Relaxed crystal structures

PbTiO4 (I41/a), relaxed in r2SCAN+rVV10:
{"group": "I4_1/a", "origin": 2, "cell": {"a": 5.016, "c": 10.9}, "sites": [["Pb", "4a", 0, 0.25, 0.125], ["Ti", "4b", 0, 0.25, 0.625], ["O", "16f", 0.3046, -0.0038, 0.7903]]}

HfSnO4 (I41/a), relaxed in r2SCAN+rVV10:
{"group": "I4_1/a", "origin": 2, "cell": {"a": 5.06, "c": 10.519}, "sites": [["Sn", "4a", 0, 0.25, 0.125], ["Hf", "4b", 0, 0.25, 0.625], ["O", "16f", 0.2073, 0.0197, 0.7825]]}

PbHfO4 (I41/a), relaxed in r2SCAN+rVV10:
{"group": "I4_1/a", "origin": 2, "cell": {"a": 5.182, "c": 10.638}, "sites": [["Pb", "4a", 0, 0.25, 0.125], ["Hf", "4b", 0, 0.25, 0.625], ["O", "16f", 0.215, 0.029, 0.7806]]}
